Relaxed structures: F-43m ZnS(110) on P63/mmc LiO(0001)

4 cells of ZnS(110) on 10 of LiO(0001), with [001] along [01-10]; the film is strained by +2.1% and +0.0% in the plane and −0.4% along its normal. The learned potential PET-MAD placed the film on the substrate, for up to three pairs of terminations. DFT then relaxed up to 6 Å on each side of the interface, with the rest of the substrate held and the rest of the film rigid, and the same atoms of each slab alone.

The interface (100 Li, 100 O, 40 S and 40 Zn atoms), relaxed in r2SCAN+rVV10:
280
Lattice="-4.6507 -2.6851 0 7.7511 -13.4254 0 0 0 50.4" pbc="T T F"
Li 6.17 -10.761 6.673
Li 4.62 -8.076 6.673
Li 3.07 -5.391 6.673
Li 1.52 -2.706 6.673
Li -0.031 -0.021 6.673
O 3.059 -14.349 7.248
O 1.508 -11.664 7.248
O -0.042 -8.979 7.248
O -1.592 -6.294 7.248
O -3.142 -3.609 7.248
O 4.719 -11.6 7.404
O 3.168 -8.915 7.404
O 1.618 -6.23 7.404
O 0.068 -3.545 7.404
O -1.482 -0.86 7.404
Li 4.745 -15.159 7.934
Li 3.195 -12.474 7.934
Li 1.645 -9.789 7.934
Li 0.094 -7.104 7.934
Li -1.456 -4.419 7.934
Li 6.118 -12.58 8.155
Li 4.568 -9.895 8.155
Li 3.018 -7.21 8.155
Li 1.468 -4.525 8.155
Li -0.083 -1.84 8.155
O 3.075 -14.334 8.775
O 1.524 -11.649 8.775
O -0.026 -8.964 8.775
O -1.576 -6.279 8.775
O -3.126 -3.594 8.775
O 4.668 -11.626 8.93
O 3.118 -8.941 8.93
O 1.567 -6.256 8.93
O 0.017 -3.571 8.93
O -1.533 -0.886 8.93
Li 1.56 -13.421 9.948
Li 0.009 -10.736 9.948
Li -1.541 -8.051 9.948
Li -3.091 -5.366 9.948
Li -4.641 -2.681 9.948
Li 4.637 -13.432 9.964
Li 3.087 -10.747 9.964
Li 1.537 -8.062 9.964
Li -0.013 -5.377 9.964
Li -1.563 -2.692 9.964
O 3.1 -12.53 11.068
O 6.201 -12.53 11.068
O 1.55 -9.845 11.068
O 4.651 -9.845 11.068
O 0 -7.16 11.068
O 3.1 -7.16 11.068
O -1.55 -4.475 11.068
O 1.55 -4.475 11.068
O -3.1 -1.79 11.068
O 0 -1.79 11.068
Li 3.1 -14.32 11.838
Li 1.55 -11.635 11.838
Li 4.651 -11.635 11.838
Li 0 -8.95 11.838
Li 3.1 -8.95 11.838
Li -1.55 -6.265 11.838
Li 1.55 -6.265 11.838
Li -3.1 -3.58 11.838
Li 0 -3.58 11.838
Li -1.55 -0.895 11.838
O 3.1 -12.53 12.608
O 6.201 -12.53 12.608
O 1.55 -9.845 12.608
O 4.651 -9.845 12.608
O 0 -7.16 12.608
O 3.1 -7.16 12.608
O -1.55 -4.475 12.608
O 1.55 -4.475 12.608
O -3.1 -1.79 12.608
O 0 -1.79 12.608
Li 4.651 -13.425 13.729
Li 3.1 -10.74 13.729
Li 6.201 -10.74 13.729
Li 1.55 -8.055 13.729
Li 4.651 -8.055 13.729
Li 0 -5.37 13.729
Li 3.1 -5.37 13.729
Li -1.55 -2.685 13.729
Li 1.55 -2.685 13.729
Li 0 0 13.729
O 3.1 -14.32 14.849
O 1.55 -11.635 14.849
O 4.651 -11.635 14.849
O 0 -8.95 14.849
O 3.1 -8.95 14.849
O -1.55 -6.265 14.849
O 1.55 -6.265 14.849
O -3.1 -3.58 14.849
O 0 -3.58 14.849
O -1.55 -0.895 14.849
Li 3.1 -12.53 15.619
Li 6.201 -12.53 15.619
Li 1.55 -9.845 15.619
Li 4.651 -9.845 15.619
Li 0 -7.16 15.619
Li 3.1 -7.16 15.619
Li -1.55 -4.475 15.619
Li 1.55 -4.475 15.619
Li -3.1 -1.79 15.619
Li 0 -1.79 15.619
O 3.1 -14.32 16.389
O 1.55 -11.635 16.389
O 4.651 -11.635 16.389
O 0 -8.95 16.389
O 3.1 -8.95 16.389
O -1.55 -6.265 16.389
O 1.55 -6.265 16.389
O -3.1 -3.58 16.389
O 0 -3.58 16.389
O -1.55 -0.895 16.389
Li 4.651 -13.425 17.51
Li 3.1 -10.74 17.51
Li 6.201 -10.74 17.51
Li 1.55 -8.055 17.51
Li 4.651 -8.055 17.51
Li 0 -5.37 17.51
Li 3.1 -5.37 17.51
Li -1.55 -2.685 17.51
Li 1.55 -2.685 17.51
Li 0 0 17.51
O 3.1 -12.53 18.631
O 6.201 -12.53 18.631
O 1.55 -9.845 18.631
O 4.651 -9.845 18.631
O 0 -7.16 18.631
O 3.1 -7.16 18.631
O -1.55 -4.475 18.631
O 1.55 -4.475 18.631
O -3.1 -1.79 18.631
O 0 -1.79 18.631
Li 3.1 -14.32 19.4
Li 1.55 -11.635 19.4
Li 4.651 -11.635 19.4
Li 0 -8.95 19.4
Li 3.1 -8.95 19.4
Li -1.55 -6.265 19.4
Li 1.55 -6.265 19.4
Li -3.1 -3.58 19.4
Li 0 -3.58 19.4
Li -1.55 -0.895 19.4
O 4.643 -15.212 20.151
O 3.1 -12.533 20.156
O 6.199 -12.541 20.16
O 1.547 -9.845 20.156
O 4.646 -9.848 20.159
O -0.002 -7.17 20.151
O 3.09 -7.158 20.16
O -1.528 -4.463 20.159
O 1.545 -4.471 20.171
O 0.002 -1.797 20.171
Li 0.04 -5.546 21.233
Li -2.958 -5.29 21.24
Li -1.679 -2.564 21.232
Li 4.63 -13.393 21.325
Li 7.732 -13.412 21.314
Li 6.18 -10.752 21.301
Li 3.095 -10.746 21.328
Li 1.569 -8.092 21.325
Li 4.631 -8.074 21.299
Li 3.102 -5.399 21.313
O 3.12 -14.35 22.313
O 1.528 -11.654 22.338
O -0.016 -8.928 22.317
O -1.526 -6.199 22.31
O -3.022 -3.595 22.308
O 4.614 -11.664 22.498
O 3.059 -8.974 22.492
O 1.528 -6.235 22.516
O -1.524 -0.934 22.525
Li 2.988 -12.599 23.142
Li 1.435 -9.916 23.139
Li -0.058 -7.2 23.163
Li -1.578 -4.499 23.192
Li -3.152 -1.826 23.166
Li 4.679 -9.832 23.338
Li 6.235 -12.472 23.355
Li 3.167 -7.17 23.352
Li 1.753 -4.507 23.443
Li 0.087 -1.603 23.444
O 0.08 -3.54 23.691
O 3.139 -14.321 23.835
O 0.017 -8.929 23.84
O -1.448 -6.191 23.832
O -2.973 -3.534 23.83
O 1.553 -11.637 23.864
O 6.138 -14.334 24.049
O 4.541 -11.687 24.021
O 3.001 -9.026 24.013
O 1.507 -6.329 24.039
Li 4.527 -13.456 24.744
Li 2.971 -10.813 24.745
Li 1.461 -8.161 24.747
Li -0.011 -5.407 24.814
Li -1.557 -2.699 24.809
O 0.082 -3.562 25.209
Zn 1.437 -2.814 26.411
S 2.855 -13.182 26.604
S 0.931 -9.836 26.595
S -1.105 -6.518 26.638
S -3.034 -3.171 26.642
Zn 2.855 -15.428 26.981
Zn 0.929 -12.064 26.961
Zn -1.017 -8.716 26.977
S 6.05 -13.606 28.515
Zn 3.969 -12.568 28.539
S 4.132 -10.217 28.508
Zn 2.016 -9.185 28.536
S 2.158 -6.862 28.511
Zn 0.006 -5.785 28.502
S 0.282 -3.491 28.457
Zn -1.843 -2.582 28.505
S 2.767 -13.248 30.416
Zn 7.253 -12.918 30.418
S 0.827 -9.885 30.414
Zn 5.317 -9.535 30.436
S -1.108 -6.528 30.423
Zn 3.355 -6.168 30.418
S -3.042 -3.179 30.424
Zn 1.414 -2.839 30.377
S 6.062 -13.58 32.301
Zn 3.949 -12.562 32.301
S 4.124 -10.224 32.301
Zn 2.011 -9.205 32.301
S 2.187 -6.867 32.301
Zn 0.073 -5.849 32.301
S 0.249 -3.511 32.301
Zn -1.865 -2.493 32.301
S 2.768 -13.244 34.191
Zn 7.243 -12.897 34.192
S 0.83 -9.888 34.191
Zn 5.305 -9.541 34.192
S -1.108 -6.532 34.191
Zn 3.367 -6.184 34.192
S -3.045 -3.175 34.191
Zn 1.43 -2.828 34.192
S 6.062 -13.58 36.082
Zn 3.949 -12.562 36.082
S 4.124 -10.224 36.082
Zn 2.011 -9.205 36.082
S 2.187 -6.867 36.082
Zn 0.073 -5.849 36.082
S 0.249 -3.511 36.082
Zn -1.865 -2.493 36.082
S 2.768 -13.244 37.972
Zn 7.243 -12.897 37.973
S 0.83 -9.888 37.972
Zn 5.305 -9.541 37.973
S -1.108 -6.532 37.972
Zn 3.367 -6.184 37.973
S -3.045 -3.175 37.972
Zn 1.43 -2.828 37.973
Zn 3.956 -12.555 39.836
Zn 2.018 -9.199 39.836
Zn 0.08 -5.843 39.836
Zn -1.858 -2.486 39.836
S 6.077 -13.569 39.881
S 4.139 -10.213 39.881
S 2.201 -6.857 39.881
S 0.263 -3.501 39.881
S 2.772 -13.24 41.741
S 0.834 -9.883 41.741
S -1.104 -6.527 41.741
S -3.042 -3.171 41.741
Zn 7.245 -12.893 41.825
Zn 5.308 -9.537 41.825
Zn 3.37 -6.181 41.825
Zn 1.432 -2.825 41.825
Zn 4.284 -12.367 43.206
Zn 2.346 -9.011 43.206
Zn 0.409 -5.654 43.206
Zn -1.529 -2.298 43.206
S 6.141 -13.534 43.749
S 4.203 -10.178 43.749
S 2.265 -6.821 43.749
S 0.328 -3.465 43.749

The strained slab of F-43m ZnS(110) alone (40 S and 40 Zn atoms), relaxed in r2SCAN+rVV10:
80
Lattice="-4.6507 -2.6851 0 7.7511 -13.4254 0 0 0 30.24" pbc="T T F"
S 2.841 -13.209 6.508
S 0.903 -9.853 6.507
S -1.035 -6.497 6.507
S -2.973 -3.141 6.508
Zn 2.923 -15.399 7.052
Zn 0.984 -12.043 7.052
Zn -0.953 -8.686 7.052
Zn -2.89 -5.33 7.051
Zn 3.948 -12.571 8.431
Zn 2.009 -9.214 8.431
Zn 0.071 -5.859 8.43
Zn -1.866 -2.503 8.431
S 6.063 -13.588 8.522
S 4.124 -10.231 8.521
S 2.186 -6.874 8.52
S 0.249 -3.519 8.52
S 2.781 -13.242 10.378
Zn 7.251 -12.899 10.42
S 0.844 -9.886 10.38
Zn 5.313 -9.543 10.419
S -1.094 -6.53 10.379
Zn 3.375 -6.187 10.419
S -3.033 -3.173 10.38
Zn 1.438 -2.831 10.419
S 6.058 -13.587 12.285
Zn 3.945 -12.569 12.285
S 4.12 -10.231 12.285
Zn 2.007 -9.212 12.285
S 2.182 -6.874 12.285
Zn 0.069 -5.856 12.285
S 0.245 -3.518 12.285
Zn -1.869 -2.5 12.285
S 2.764 -13.251 14.175
Zn 7.239 -12.904 14.176
S 0.826 -9.895 14.175
Zn 5.301 -9.548 14.176
S -1.112 -6.539 14.175
Zn 3.363 -6.192 14.176
S -3.05 -3.182 14.175
Zn 1.425 -2.835 14.176
S 6.058 -13.587 16.066
Zn 3.945 -12.569 16.066
S 4.12 -10.231 16.066
Zn 2.007 -9.212 16.066
S 2.182 -6.874 16.066
Zn 0.069 -5.856 16.066
S 0.245 -3.518 16.066
Zn -1.869 -2.5 16.066
S 2.764 -13.251 17.956
Zn 7.239 -12.904 17.957
S 0.826 -9.895 17.956
Zn 5.301 -9.548 17.957
S -1.112 -6.539 17.956
Zn 3.363 -6.192 17.957
S -3.05 -3.182 17.956
Zn 1.425 -2.835 17.957
Zn 3.951 -12.563 19.82
Zn 2.014 -9.206 19.82
Zn 0.076 -5.85 19.82
Zn -1.862 -2.494 19.82
S 6.073 -13.577 19.865
S 4.135 -10.22 19.865
S 2.197 -6.864 19.865
S 0.259 -3.508 19.865
S 2.767 -13.247 21.725
S 0.83 -9.89 21.725
S -1.108 -6.534 21.725
S -3.046 -3.178 21.725
Zn 7.241 -12.901 21.808
Zn 5.303 -9.544 21.808
Zn 3.366 -6.188 21.808
Zn 1.428 -2.832 21.808
Zn 4.28 -12.374 23.19
Zn 2.342 -9.018 23.19
Zn 0.404 -5.662 23.19
Zn -1.533 -2.305 23.19
S 6.137 -13.541 23.733
S 4.199 -10.185 23.733
S 2.261 -6.828 23.733
S 0.323 -3.472 23.733
